Relaxed structures from a DFT study of these cases:
- N on O's site with added F near the interface of amorphous SiO2 on amorphous InGaZnO4 (model 2)
- N on O's site near the interface of amorphous SiO2 on amorphous InGaZnO4 (model 2)

They can include metastable forms and reference structures, such as a clean host or a free molecule. Learned potentials proposed many of the starting structures, and made any amorphous part.

A periodic cell (FGa20In20NO149Si35Zn20), relaxed in r2SCAN:
246
Lattice="11 0 0 0 11 0 0 0 26.7144" pbc="T T T"
O 7.054 1.468 0.109
In 8.506 5.85 0.129
O 3.595 9.025 0.112
Zn 9.078 1.155 0.218
O 7.322 3.966 0.482
Zn 10.769 3.522 0.583
O 6.725 6.926 0.644
O 6.812 9.504 0.845
Zn 5.939 0.201 0.908
O 9.801 10.518 0.945
Ga 2.615 10.493 1.063
Zn 2.707 7.508 1.155
O 9.774 7.746 1.169
O 3.983 6.181 1.624
Zn 2.397 2.506 1.691
O 4.288 0.072 1.756
O 9.613 2.397 1.8
O 1.516 9.147 1.76
O 1.069 4.019 1.997
O 1.677 0.805 2.132
O 9.113 5.304 2.114
In 8.533 9.195 2.157
Zn 10.633 0.681 2.403
Zn 10.69 6.549 2.374
In 7.937 3.455 2.529
In 5.761 6.639 2.485
O 1.534 6.804 2.861
O 3.567 3.26 2.953
In 2.854 5.185 3.107
O 6.683 1.968 3.335
O 7.494 7.678 3.284
Ga 4.659 10.28 3.415
O 6.735 4.976 3.469
Ga 1.806 8.547 3.54
O 8.996 10.756 3.49
O 3.719 8.718 3.612
In 0.002 3.55 3.72
O 6.429 10.193 3.807
Zn 4.889 2.34 3.973
Ga 8.405 6.028 3.993
Zn 1.978 0.838 4.224
O 0.19 1.581 4.233
O 4.541 6.183 4.339
O 10.105 6.721 4.306
Ga 7.456 0.655 4.406
O 9.135 4.051 4.438
O 3.907 0.577 4.506
O 1.04 9.989 4.552
O 1.564 4.597 4.992
Zn 10.105 0.005 5.078
Zn 7.034 8.641 5.076
Ga 5.842 5.051 5.189
Ga 3.957 7.631 5.378
O 2.07 7.702 5.391
O 4.62 3.597 5.53
O 7.196 6.553 5.557
O 8.708 1.316 5.66
In 0.317 6.316 5.938
Ga 2.825 3.601 6.021
O 5.168 8.947 6.012
O 2.339 1.814 6.227
Ga 1.37 9.296 6.248
O 8.28 9.698 6.189
O 6.18 1.023 6.254
In 9.001 3.253 6.439
In 4.4 0.017 6.527
O 7.01 4.231 6.458
O 10.887 8.338 6.693
F 0.111 0.101 6.876
O 4.28 6.583 6.983
O 9.572 5.36 7.051
O 2.704 9.938 7.247
Zn 7.796 0.41 7.318
Zn 6.109 2.716 7.29
Ga 7.773 5.869 7.252
Ga 0.967 1.662 7.445
O 10.842 3.075 7.513
Zn 5.594 7.884 7.669
O 2.838 4.056 7.81
Ga 8.71 8.881 7.778
O 1.271 6.216 7.903
O 7.485 7.542 8.087
N 10.527 8.635 8.106
O 8.03 2.242 8.17
Ga 3.089 5.886 8.197
Zn 0.017 4.741 8.482
O 4.369 0.639 8.61
Zn 3.325 2.496 8.878
O 5.378 3.102 9.019
O 7.266 5.18 9.012
O 7.987 10.142 8.999
O 1.641 1.344 9.109
In 3.317 9.816 9.247
O 5.085 8.737 9.262
Ga 0.477 7.592 9.36
O 4.154 5.83 9.745
O 2.342 7.849 9.746
O 10.415 6.069 9.804
Ga 8.54 2.435 9.914
Ga 5.651 4.71 9.868
O 9.951 1.263 10.088
Ga 8.634 5.691 10.137
Zn 9.522 10.39 10.24
In 5.257 1.37 10.427
In 6.738 8.897 10.483
Ga 0.629 1.86 10.564
O 3.63 2.62 10.844
O 9.009 3.996 10.829
O 10.842 8.955 10.772
O 0.952 3.662 10.918
O 7.24 1.891 11.145
Ga 3.614 7.119 11.125
O 3.137 10.587 11.132
O 7.988 7.061 11.185
O 5.753 10.613 11.45
Ga 2.658 3.868 11.678
O 5.996 4.741 11.676
O 8.352 9.689 11.757
O 5.296 7.835 11.91
In 1.348 9.94 11.894
Zn 10.539 4.569 12.007
O 0.743 0.985 12.175
O 2.974 5.646 12.198
In 9.583 8.034 12.383
O 2.71 8.23 12.449
Zn 7.07 3.365 12.546
In 7.313 0.286 12.699
O 10.763 6.344 12.66
In 6.688 6.373 12.808
In 4.242 9.717 12.819
Zn 1.378 7.052 13.277
O 2.544 3.411 13.463
O 6.138 2.001 13.595
O 8.028 4.705 13.634
O 0.267 8.963 13.583
O 10.325 3.454 13.726
O 8.872 0.698 13.919
In 0.918 2.06 13.928
O 8.149 7.503 13.919
O 2.359 10.507 13.924
O 5.584 10.602 14.197
In 3.416 5.104 14.252
O 5.235 6.226 14.421
Si 9.143 4.09 14.664
Si 1.095 9.869 14.679
Si 5.549 1.119 14.822
O 0.089 0.088 15.104
O 2.115 6.526 15.133
Si 9.441 10.979 15.212
O 4.062 1.576 15.253
Si 8.121 8.091 15.427
O 8.937 9.464 15.367
O 8.329 3.027 15.573
O 3.988 8.243 15.639
Si 5.263 7.245 15.716
O 1.574 2.524 15.776
O 9.825 5.086 15.774
O 6.544 8.19 15.797
O 1.442 8.969 15.967
O 6.501 1.232 16.139
Si 2.502 7.767 16.13
Si 3.102 2.48 16.166
O 3.843 4.036 16.181
O 9.069 0.719 16.591
Si 7.928 1.854 16.594
O 8.769 7.248 16.622
O 5.103 6.242 16.976
Si 9.379 5.851 17.131
Si 4.643 4.773 17.455
O 3.156 2.007 17.694
O 2.592 7.45 17.695
O 5.912 3.917 17.887
O 8.261 5.039 17.962
O 7.925 2.398 18.112
O 10.568 6.191 18.175
O 0.742 0.81 18.399
Si 7.384 3.838 18.572
O 3.643 4.869 18.693
Si 2.001 1.805 18.797
Si 2.577 7.925 19.244
O 9.865 9.791 19.236
O 1.378 3.218 19.266
Si 10.851 0.067 19.549
O 2.998 9.469 19.457
Si 10.853 6.571 19.733
O 1.113 7.574 19.802
O 2.878 1.107 19.97
O 3.622 7.062 20.103
O 7.368 3.909 20.174
Si 3.795 5.469 20.2
O 9.929 1.155 20.342
O 9.667 7.441 20.43
O 0.132 5.177 20.53
Si 2.554 10.625 20.517
Si 9.279 9.008 20.58
O 0.958 10.517 20.612
Si 1.253 4.007 20.675
O 5.258 5.279 20.777
O 7.686 9.079 20.927
O 2.656 4.729 21.065
Si 6.489 4.472 21.41
Si 9.389 0.606 21.778
O 0.973 2.862 21.78
O 9.814 9.993 21.811
O 7.765 0.567 21.86
O 3.192 10.513 21.967
O 5.857 3.234 22.226
Si 7.236 10.04 22.188
O 7.333 5.474 22.317
O 5.647 9.891 22.29
O 10.04 1.509 22.944
Si 4.402 10.62 23.005
Si 0.466 2.254 23.178
O 8.835 7.435 23.331
O 4.896 1.1 23.404
O 9.658 5.015 23.386
Si 8.3 5.908 23.537
Si 5.328 2.632 23.604
O 7.858 9.767 23.668
O 1.405 1.209 24.01
O 3.978 3.373 24.17
O 0.48 3.466 24.228
O 1.003 5.984 24.215
Si 8.904 8.71 24.331
O 3.872 9.914 24.345
Si 10.819 4.9 24.478
O 6.502 2.848 24.713
O 3.288 7.325 24.753
O 10.353 9.208 24.767
O 7.649 5.687 24.965
Si 2.11 6.366 25.33
Si 4.045 8.652 25.324
O 5.635 8.359 25.355
Si 1.255 1.257 25.638
Si 3.509 3.526 25.706
O 8.207 8.265 25.75
O 2.784 4.957 25.897
O 10.309 4.931 26.035
O 10.842 1.819 26.198
O 2.436 2.35 26.234
O 1.593 10.794 26.234
Si 6.436 2.937 26.335
O 1.351 7.172 26.506
Si 6.77 8.28 26.473
O 4.822 3.189 26.644
In 0.049 9.009 26.701

A periodic cell (FGa20In20NO149Si35Zn20, charge +2), relaxed in r2SCAN:
246
Lattice="11 0 0 0 11 0 0 0 26.7144" pbc="T T T"
In 10.959 8.948 0.006
O 6.981 1.413 0.142
In 8.42 5.799 0.137
O 3.475 9.006 0.129
Zn 9.004 1.084 0.202
O 7.26 3.905 0.49
Zn 10.694 3.475 0.56
O 6.634 6.871 0.645
O 6.704 9.442 0.891
Zn 5.861 0.158 0.967
O 9.721 10.461 0.969
Ga 2.509 10.454 1.092
Zn 2.586 7.516 1.21
O 9.684 7.686 1.2
Zn 2.299 2.471 1.661
O 3.832 6.182 1.696
O 4.195 10.976 1.804
O 9.569 2.363 1.854
O 1.429 9.111 1.864
O 0.98 3.999 1.994
O 1.596 0.765 2.183
O 8.988 5.262 2.162
In 8.424 9.111 2.161
Zn 10.551 0.606 2.39
Zn 10.553 6.496 2.439
In 7.822 3.361 2.52
In 5.656 6.545 2.466
O 3.397 3.201 3.012
O 1.366 6.764 3.002
In 2.699 5.143 3.133
O 6.572 1.856 3.328
O 7.348 7.58 3.289
O 6.58 4.871 3.44
Ga 4.485 10.164 3.443
O 8.838 10.674 3.481
In 10.862 3.425 3.644
Ga 1.573 8.497 3.661
Zn 4.773 2.257 3.931
O 3.448 8.694 3.904
O 6.239 10.061 3.885
Ga 8.265 5.94 3.983
Zn 1.895 0.804 4.281
O 0.111 1.484 4.269
Ga 7.324 0.533 4.42
O 9.043 3.985 4.434
O 4.37 6.103 4.425
O 9.899 6.752 4.391
O 3.795 0.506 4.534
O 0.782 9.818 4.795
O 1.354 4.538 5.037
Zn 10.032 10.883 5.037
Ga 5.71 4.92 5.149
Zn 6.858 8.485 5.063
O 4.495 3.486 5.516
Ga 3.744 7.499 5.519
O 8.665 1.179 5.639
O 7.058 6.408 5.568
O 1.778 7.54 5.681
Ga 2.691 3.575 5.966
In 0.047 6.176 5.994
O 8.211 9.534 6.101
O 6.191 0.845 6.192
O 5.094 8.734 6.152
O 2.263 1.774 6.296
In 8.945 3.109 6.389
O 6.92 4.048 6.359
In 4.443 10.787 6.444
Ga 1.26 9.18 6.497
F 10.951 0.065 7.033
O 9.407 5.157 7.103
O 4.014 6.526 7.144
Zn 6.092 2.537 7.21
Ga 7.584 5.66 7.244
Zn 7.846 0.271 7.281
O 2.699 9.922 7.266
Ga 0.863 1.613 7.477
O 10.722 2.985 7.579
Ga 8.531 8.597 7.611
N 10.228 7.662 7.696
O 2.747 3.961 7.767
Zn 5.392 7.686 7.857
O 0.244 8.645 7.967
O 7.977 2.106 8.141
O 7.293 7.35 8.12
Zn 3.39 2.218 8.395
Ga 2.954 5.692 8.382
O 4.504 0.454 8.526
Zn 10.729 4.662 8.615
O 1.17 5.944 8.721
O 5.206 2.89 8.864
O 7.015 4.926 8.923
O 8.203 9.939 8.894
O 9.976 7.131 9.017
O 1.729 1.346 9.108
In 3.378 9.822 9.26
O 5.063 8.519 9.576
Ga 8.606 2.523 9.798
O 4.139 5.728 9.842
Ga 0.709 7.502 9.82
O 2.515 7.957 9.796
Ga 5.434 4.396 9.961
O 10.03 1.385 10.084
Zn 9.683 10.47 10.103
O 9.418 4.286 10.262
Ga 8.048 5.597 10.258
In 5.142 1.35 10.451
Ga 0.725 1.976 10.521
In 6.919 8.939 10.505
O 0.122 9.245 10.72
O 1.196 3.743 10.873
Ga 3.955 7.31 11.019
O 7.345 2.139 11.108
O 3.429 10.922 11.084
O 4.402 3.231 11.189
O 8.188 7.17 11.166
O 6.562 5.003 11.429
O 5.992 10.709 11.416
Ga 2.866 4.106 11.645
O 0.224 6.672 11.704
O 8.545 9.835 11.689
Zn 10.752 4.748 11.82
In 1.627 10.184 11.88
O 0.877 1.142 12.142
O 5.591 7.949 12.072
O 3.146 5.881 12.257
In 9.811 8.241 12.27
O 3.01 8.49 12.287
In 7.525 0.491 12.612
Zn 6.994 3.492 12.596
In 6.916 6.54 12.932
In 4.507 9.836 12.857
Zn 1.7 7.203 13.035
O 2.604 3.559 13.39
O 0.514 8.926 13.534
O 6.228 2.087 13.58
O 10.483 3.782 13.571
O 8.12 4.819 13.576
O 9.086 0.878 13.829
In 0.993 2.248 13.861
O 8.586 7.515 13.885
O 2.514 10.596 13.866
O 5.795 10.704 14.224
In 3.49 5.162 14.309
O 5.38 6.156 14.416
Si 9.267 4.252 14.596
Si 1.266 9.924 14.633
Si 5.691 1.216 14.846
O 0.227 0.124 15
O 2.197 6.667 15.014
Si 9.587 0.106 15.131
O 8.98 9.627 15.231
O 4.187 1.631 15.272
O 8.539 3.094 15.438
Si 8.358 8.168 15.367
O 6.748 8.093 15.592
O 4.168 8.232 15.609
O 1.667 2.6 15.705
O 9.877 5.24 15.738
Si 5.423 7.207 15.69
O 1.655 9.095 15.945
O 6.671 1.393 16.124
Si 2.646 7.833 16.09
Si 3.178 2.512 16.169
O 3.915 4.072 16.183
O 9.239 0.836 16.517
Si 8.12 1.993 16.542
O 9.006 7.445 16.635
O 5.24 6.249 16.975
Si 9.439 5.968 17.135
Si 4.724 4.794 17.469
O 2.684 7.465 17.642
O 3.15 2.021 17.683
O 5.971 3.904 17.898
O 8.207 5.222 17.87
O 8.15 2.59 18.03
O 10.611 6.148 18.214
O 0.74 0.831 18.39
Si 7.463 3.95 18.548
O 3.678 4.896 18.662
Si 2.004 1.812 18.805
Si 2.63 7.931 19.206
O 9.851 9.803 19.227
O 1.395 3.227 19.287
O 3.03 9.478 19.416
Si 10.85 0.073 19.537
O 1.163 7.575 19.749
Si 10.902 6.577 19.763
O 2.886 1.1 19.961
O 3.664 7.069 20.079
O 7.445 3.966 20.153
Si 3.825 5.476 20.183
O 9.932 1.16 20.336
O 9.717 7.457 20.443
Si 2.561 10.611 20.494
O 0.178 5.197 20.579
Si 9.289 9.016 20.582
O 0.964 10.497 20.574
Si 1.286 4.013 20.701
O 5.296 5.259 20.72
O 7.694 9.059 20.933
O 2.702 4.727 21.057
Si 6.511 4.466 21.391
O 7.749 0.552 21.845
Si 9.374 0.609 21.766
O 1.002 2.878 21.818
O 9.818 10.004 21.81
O 3.174 10.475 21.952
O 5.867 3.234 22.218
Si 7.219 10.026 22.18
O 7.304 5.485 22.321
O 5.63 9.864 22.297
O 10.011 1.527 22.929
Si 4.378 10.596 22.996
Si 0.441 2.25 23.186
O 4.86 1.089 23.362
O 9.595 4.974 23.413
O 8.804 7.411 23.372
Si 5.299 2.615 23.579
Si 8.254 5.891 23.556
O 7.83 9.761 23.668
O 1.349 1.181 24.028
O 3.944 3.344 24.168
O 0.436 3.439 24.269
O 0.925 5.967 24.257
Si 8.842 8.695 24.355
O 3.829 9.916 24.352
Si 10.755 4.869 24.502
O 6.455 2.796 24.719
O 3.186 7.326 24.777
O 10.287 9.195 24.806
O 7.578 5.666 24.975
Si 3.95 8.65 25.335
Si 2.039 6.34 25.363
O 5.535 8.333 25.388
Si 1.181 1.221 25.647
Si 3.454 3.493 25.698
O 8.121 8.262 25.775
O 2.737 4.928 25.907
O 10.23 4.899 26.061
O 10.762 1.773 26.221
O 2.365 2.321 26.25
Si 6.369 2.879 26.334
O 1.496 10.763 26.272
Si 6.679 8.24 26.486
O 1.269 7.124 26.56
O 4.757 3.141 26.653

A periodic cell (FGa20In20NO149Si35Zn20, charge -2), relaxed in r2SCAN:
246
Lattice="11 0 0 0 11 0 0 0 26.7144" pbc="T T T"
In 0.054 8.992 0.049
In 8.374 5.727 0.092
O 3.571 9.007 0.116
Zn 8.982 1.069 0.181
O 6.965 1.377 0.201
O 7.204 3.92 0.529
Zn 10.724 3.433 0.594
O 6.755 6.945 0.745
O 6.87 9.522 0.962
O 9.785 10.495 0.972
Ga 2.605 10.465 1.068
Zn 2.71 7.496 1.193
O 9.789 7.75 1.271
Zn 6.103 0.267 1.535
O 9.447 2.353 1.657
O 4.021 6.218 1.676
O 1.505 9.08 1.717
O 4.233 0.004 1.841
Zn 2.338 2.468 1.829
O 0.992 3.987 1.992
O 1.617 0.757 2.083
O 9.063 5.282 2.069
Zn 10.551 0.746 2.343
Zn 10.734 6.42 2.274
In 8.584 9.173 2.276
In 7.884 3.375 2.579
In 5.754 6.687 2.598
O 3.685 3.325 2.786
O 1.512 6.701 2.842
In 2.931 5.189 3.204
O 6.543 1.893 3.264
O 7.504 7.636 3.481
Ga 4.416 10.259 3.546
O 8.815 10.819 3.519
O 6.764 5.047 3.619
Ga 1.578 8.429 3.557
O 3.47 8.711 3.706
O 6.24 10.229 3.718
Ga 8.501 5.933 3.825
In 0.114 3.676 3.867
O 0.091 1.66 4.034
Zn 4.749 2.351 4.024
Zn 1.686 0.578 4.258
O 9.13 4.008 4.372
O 4.47 6.278 4.41
O 10.114 6.611 4.376
O 0.638 9.752 4.363
O 3.644 0.638 4.529
Ga 7.285 0.638 4.501
O 1.731 4.495 4.969
Zn 10.051 0.128 5.059
Zn 6.837 8.703 5.102
Ga 5.751 5.153 5.31
O 4.594 3.662 5.548
O 1.793 7.726 5.484
Ga 3.702 7.728 5.468
O 8.617 1.336 5.665
O 5.019 9.041 5.934
O 6.632 6.726 6.125
O 8.188 9.644 6.133
O 0.684 0.274 6.18
O 6.108 1.01 6.177
Ga 2.839 3.668 6.233
In 0.039 6.618 6.264
In 9.04 3.245 6.417
O 7.041 4.218 6.395
Ga 1.089 9.451 6.357
In 4.179 0.198 6.571
O 2.703 1.909 6.825
O 9.487 5.305 7.133
O 3.961 6.735 7.055
O 2.711 9.794 7.246
Zn 6.111 2.71 7.253
O 10.975 3.091 7.29
Zn 7.861 0.428 7.35
Ga 7.669 5.776 7.359
N 10.811 8.488 7.418
Ga 0.856 1.478 7.525
Zn 5.566 7.806 7.484
Ga 8.974 8.881 7.6
O 2.784 4.279 7.953
F 10.186 0.54 8.133
O 8.019 2.331 8.149
O 0.994 6.158 8.205
O 8.129 7.391 8.347
Ga 2.908 6.09 8.398
O 4.5 0.494 8.646
Zn 10.981 4.544 8.585
Zn 3.232 2.563 8.837
O 8.164 10.092 8.849
O 5.306 3.076 8.954
O 7.143 5.209 9.116
O 1.538 1.493 9.243
Ga 0.554 7.942 9.17
O 5.348 8.606 9.154
In 3.528 9.668 9.174
O 2.495 7.778 9.581
Ga 8.51 2.804 9.834
O 4.128 5.814 9.845
Ga 8.668 6.227 9.812
Ga 5.557 4.636 9.928
Zn 9.779 10.654 9.922
O 9.483 4.444 10.121
O 10.283 7.12 10.249
O 0.426 9.621 10.154
In 6.973 9.002 10.346
In 5.181 1.332 10.439
O 9.723 1.592 10.58
Ga 0.521 2.026 10.643
O 3.68 2.728 10.84
O 0.98 3.824 10.939
O 7.188 2.291 11.066
Ga 3.681 7.127 11.149
O 3.499 10.621 11.072
O 7.848 7.166 11.194
O 6.113 10.693 11.404
O 8.729 9.794 11.527
Ga 2.69 3.941 11.687
O 5.813 4.801 11.784
In 1.572 10.168 11.768
Zn 10.543 4.778 11.886
O 5.28 7.901 11.938
O 0.917 1.137 12.19
In 9.657 8.021 12.207
In 7.8 0.576 12.275
O 2.923 5.728 12.253
O 2.703 8.315 12.302
Zn 6.781 3.436 12.705
In 6.676 6.458 12.779
In 4.42 9.707 12.774
O 10.732 6.362 12.881
Zn 1.429 7.108 13.154
O 0.303 9.087 13.36
O 6.239 1.813 13.512
O 2.607 3.454 13.476
O 8.017 4.76 13.548
O 10.308 3.518 13.626
O 8.164 7.617 13.848
O 2.448 10.524 13.841
O 8.986 0.78 13.873
In 0.925 2.179 13.935
In 3.463 5.15 14.246
O 5.506 10.471 14.32
O 5.285 6.25 14.458
Si 1.143 9.895 14.519
Si 9.131 4.138 14.574
Si 5.624 1.001 14.777
O 0.17 0.106 15.043
O 2.153 6.55 15.087
Si 9.526 0.029 15.153
O 4.186 1.64 15.221
Si 8.169 8.152 15.366
O 8.959 9.546 15.368
O 8.27 3.078 15.46
Si 5.307 7.273 15.745
O 4.027 8.26 15.672
O 1.638 2.524 15.781
O 9.819 5.059 15.75
O 6.61 8.182 15.841
O 1.447 8.97 15.813
O 6.591 1.174 16.093
Si 3.179 2.48 16.13
Si 2.513 7.795 16.069
O 3.869 4.06 16.174
O 9.195 0.837 16.512
Si 7.978 1.892 16.507
O 8.875 7.291 16.531
O 5.12 6.269 17.012
Si 9.39 5.877 17.078
Si 4.659 4.787 17.443
O 2.536 7.487 17.648
O 3.212 1.986 17.663
O 5.922 3.918 17.866
O 8.234 5.117 17.928
O 7.985 2.461 18.023
O 10.572 6.178 18.151
O 0.787 0.786 18.386
Si 7.403 3.87 18.524
O 3.652 4.845 18.682
Si 2.055 1.781 18.762
Si 2.582 7.907 19.204
O 9.911 9.765 19.231
O 1.422 3.186 19.253
O 2.995 9.45 19.437
Si 10.886 0.056 19.535
Si 10.865 6.537 19.709
O 1.142 7.516 19.806
O 2.927 1.081 19.942
O 3.659 7.05 20.037
O 7.365 3.899 20.134
Si 3.8 5.456 20.181
O 9.939 1.135 20.311
O 9.699 7.42 20.424
O 0.119 5.129 20.491
Si 2.585 10.609 20.505
Si 9.318 8.989 20.578
O 0.987 10.528 20.616
Si 1.261 3.98 20.656
O 5.245 5.231 20.792
O 7.726 9.046 20.933
O 2.641 4.746 21.045
Si 6.507 4.448 21.398
O 7.779 0.532 21.836
Si 9.401 0.593 21.754
O 0.988 2.845 21.77
O 9.846 9.986 21.8
O 3.236 10.473 21.943
Si 7.271 10.005 22.198
O 5.928 3.225 22.273
O 7.366 5.485 22.253
O 5.683 9.835 22.288
O 10.026 1.522 22.906
Si 4.437 10.573 23
Si 0.461 2.242 23.172
O 4.927 1.063 23.354
O 9.649 5.016 23.394
O 8.814 7.425 23.362
Si 8.284 5.895 23.522
Si 5.352 2.589 23.63
O 7.895 9.762 23.68
O 1.376 1.175 23.985
O 3.987 3.315 24.168
O 0.464 3.457 24.212
O 0.997 5.961 24.246
O 3.906 9.851 24.323
Si 8.899 8.685 24.386
Si 10.803 4.886 24.5
O 6.498 2.751 24.771
O 3.306 7.291 24.785
O 10.355 9.159 24.814
O 7.568 5.64 24.913
Si 2.121 6.329 25.359
Si 4.065 8.625 25.358
O 5.657 8.357 25.453
Si 1.221 1.209 25.627
Si 3.474 3.456 25.705
O 8.196 8.238 25.795
O 2.797 4.911 25.883
O 10.244 4.887 26.038
O 10.787 1.754 26.146
O 2.373 2.317 26.192
O 1.586 10.751 26.207
Si 6.366 2.822 26.402
O 1.351 7.102 26.539
O 4.761 3.099 26.648
Si 6.789 8.321 26.587

A periodic cell (FGa20In20NO149Si35Zn20, charge -2), relaxed in r2SCAN:
246
Lattice="11 0 0 0 11 0 0 0 26.7144" pbc="T T T"
In 0.099 8.98 0.017
Zn 9.031 1.077 0.127
In 8.472 5.886 0.135
O 3.556 9.035 0.115
O 7.305 3.961 0.415
Zn 10.653 3.494 0.708
O 6.71 7.004 0.663
O 6.843 9.594 0.88
O 9.807 10.467 0.883
Ga 2.618 10.491 1.092
O 9.823 7.668 1.166
Zn 6.059 0.373 1.254
Zn 2.689 7.557 1.263
O 9.444 2.276 1.692
O 3.994 6.244 1.659
O 4.284 0.011 1.82
Zn 2.188 2.567 1.752
O 1.511 9.156 1.838
O 1.63 0.798 2.092
O 9.045 5.313 2.096
In 8.585 9.118 2.108
O 0.851 3.994 2.196
Zn 10.563 0.7 2.365
Zn 10.716 6.383 2.384
In 7.915 3.454 2.469
In 5.767 6.655 2.522
O 3.64 3.344 2.608
O 1.519 6.78 2.874
O 6.597 1.798 2.978
In 2.904 5.2 3.158
O 7.532 7.652 3.294
O 6.684 4.934 3.431
O 9.018 10.706 3.418
Ga 4.576 10.215 3.497
Zn 4.792 2.288 3.681
Ga 1.685 8.473 3.698
O 3.596 8.696 3.701
O 6.38 10.172 3.745
Ga 8.413 5.964 4.005
Zn 1.862 0.623 4.13
Ga 7.493 0.597 4.117
O 0.14 1.486 4.166
In 0.081 3.547 4.178
O 9.019 4.018 4.359
O 4.544 6.226 4.402
O 10.14 6.59 4.389
O 3.804 0.599 4.463
O 0.892 9.883 4.672
O 1.829 4.546 4.933
Zn 7.011 8.63 5.032
Zn 10.005 0.033 5.168
O 4.673 3.497 5.227
Ga 5.818 5.011 5.156
O 8.435 1.331 5.516
O 7.23 6.478 5.537
O 1.948 7.656 5.503
Ga 3.86 7.681 5.461
O 5.187 8.988 5.91
Ga 2.994 3.547 5.976
O 8.387 9.658 6.028
In 0.207 6.508 6.171
O 2.457 1.798 6.394
In 8.811 3.249 6.358
O 10.907 3.185 6.43
In 4.144 0.207 6.561
O 6.014 0.994 6.604
O 6.854 4.226 6.557
Ga 1.003 9.492 6.566
O 10.986 0.102 6.92
O 4.35 6.732 7.049
Zn 7.744 0.325 7.241
Ga 0.747 1.727 7.159
O 9.495 5.244 7.193
O 2.705 9.803 7.195
Ga 7.717 5.857 7.276
Zn 6.106 2.682 7.511
N 10.818 8.264 7.498
Zn 5.736 8.054 7.563
Ga 8.991 8.821 7.553
O 3.346 4.104 7.679
O 1.359 5.963 7.944
O 7.648 7.598 8.002
O 8.135 2.239 8.163
Ga 3.204 5.896 8.178
Zn 0.104 4.494 8.426
O 4.014 0.765 8.689
O 0.965 2.646 8.813
Zn 3.111 2.564 8.8
O 8.276 10.066 8.808
O 7.179 5.297 9.056
O 5.229 8.937 9.145
Ga 0.527 7.536 9.185
In 3.306 9.776 9.204
O 5.488 3.032 9.275
O 2.4 7.816 9.648
F 1.199 0.091 9.671
O 10.447 6.06 9.691
O 4.171 5.812 9.792
Ga 8.454 2.457 9.96
Ga 5.66 4.702 9.97
Ga 8.678 5.738 10.042
Zn 9.673 10.412 10.13
O 9.84 1.311 10.293
In 6.861 8.94 10.379
In 5.031 1.305 10.507
Ga 0.58 1.875 10.528
O 10.892 8.859 10.593
O 3.351 2.569 10.75
O 8.936 4.062 10.817
Ga 3.619 7.103 11.103
O 8.023 7.089 11.143
O 3.331 10.546 11.149
O 7.168 1.946 11.204
O 0.84 3.581 11.334
O 5.865 10.608 11.419
Ga 2.606 3.868 11.73
O 8.448 9.731 11.655
In 1.41 9.978 11.714
O 5.917 4.771 11.802
O 5.313 7.838 11.853
Zn 10.38 4.58 12.1
O 0.814 0.964 12.155
O 2.923 5.655 12.208
In 9.64 8.074 12.288
O 2.701 8.223 12.367
In 7.396 0.326 12.626
Zn 7.021 3.382 12.607
O 10.72 6.355 12.699
In 6.743 6.432 12.775
In 4.313 9.662 12.802
Zn 1.406 7.004 13.17
O 0.292 9.038 13.425
O 2.78 3.356 13.503
O 6.162 1.98 13.661
O 8.045 4.724 13.674
In 0.98 2.119 13.824
O 10.291 3.408 13.803
O 8.17 7.594 13.888
O 2.455 10.472 13.881
O 8.874 0.664 13.951
In 3.546 5.115 14.208
O 5.635 10.548 14.188
O 5.309 6.279 14.417
Si 1.141 9.873 14.557
Si 9.122 4.064 14.717
Si 5.598 1.041 14.847
O 0.151 0.077 15.061
O 2.188 6.498 15.067
Si 9.516 10.973 15.219
O 4.123 1.497 15.329
Si 8.16 8.111 15.419
O 9.018 9.46 15.455
O 8.246 3.038 15.614
O 1.61 2.504 15.708
Si 5.309 7.271 15.727
O 4.021 8.251 15.65
O 9.841 5.022 15.84
O 6.587 8.217 15.831
O 1.431 8.918 15.835
Si 3.132 2.471 16.122
Si 2.514 7.755 16.056
O 6.563 1.11 16.17
O 3.896 4.024 16.152
O 9.173 0.761 16.588
Si 7.953 1.812 16.608
O 8.768 7.201 16.595
O 5.141 6.236 16.968
Si 9.377 5.83 17.157
Si 4.673 4.76 17.429
O 2.554 7.455 17.636
O 3.137 2.067 17.678
O 5.93 3.896 17.883
O 8.272 5.022 18.013
O 7.933 2.359 18.132
O 10.557 6.201 18.204
O 0.742 0.845 18.392
Si 7.392 3.802 18.583
O 3.669 4.869 18.668
Si 2.002 1.84 18.784
Si 2.579 7.939 19.177
O 9.869 9.816 19.239
O 1.38 3.243 19.288
O 2.993 9.488 19.38
Si 10.86 0.093 19.54
Si 10.869 6.59 19.749
O 1.133 7.589 19.786
O 2.89 1.121 19.94
O 3.644 7.089 20.027
O 7.349 3.863 20.187
Si 3.825 5.499 20.16
O 9.945 1.183 20.338
O 9.697 7.473 20.455
Si 2.574 10.631 20.468
O 0.159 5.206 20.56
Si 9.301 9.038 20.595
O 0.978 10.53 20.585
Si 1.282 4.035 20.697
O 5.295 5.338 20.74
O 2.693 4.769 21.045
O 7.711 9.104 20.952
Si 6.472 4.468 21.405
Si 9.404 0.64 21.778
O 1.018 2.894 21.807
O 9.846 10.033 21.81
O 7.78 0.59 21.857
O 3.243 10.479 21.897
O 5.749 3.259 22.186
Si 7.267 10.063 22.221
O 7.351 5.426 22.326
O 5.683 9.887 22.337
O 10.048 1.556 22.931
Si 4.399 10.606 22.999
Si 0.483 2.278 23.2
O 8.77 7.458 23.325
O 4.86 1.102 23.371
O 9.675 5.063 23.435
Si 5.271 2.642 23.584
Si 8.292 5.916 23.552
O 7.927 9.821 23.684
O 1.396 1.208 24.016
O 3.922 3.359 24.168
O 0.479 3.483 24.245
O 1.021 5.981 24.283
O 3.819 9.887 24.305
Si 8.913 8.708 24.359
Si 10.823 4.91 24.544
O 6.485 2.876 24.637
O 3.321 7.307 24.787
O 10.39 9.119 24.776
O 7.623 5.713 24.969
Si 4.032 8.669 25.344
Si 2.145 6.356 25.389
O 5.635 8.455 25.378
Si 1.239 1.249 25.658
Si 3.496 3.495 25.729
O 8.189 8.306 25.77
O 2.81 4.943 25.942
O 10.29 4.911 26.086
O 10.82 1.809 26.188
O 2.401 2.349 26.237
O 1.595 10.784 26.237
Si 6.441 2.909 26.272
Si 6.756 8.378 26.515
O 4.834 3.135 26.593
O 1.387 7.163 26.556
O 7.03 1.427 26.703
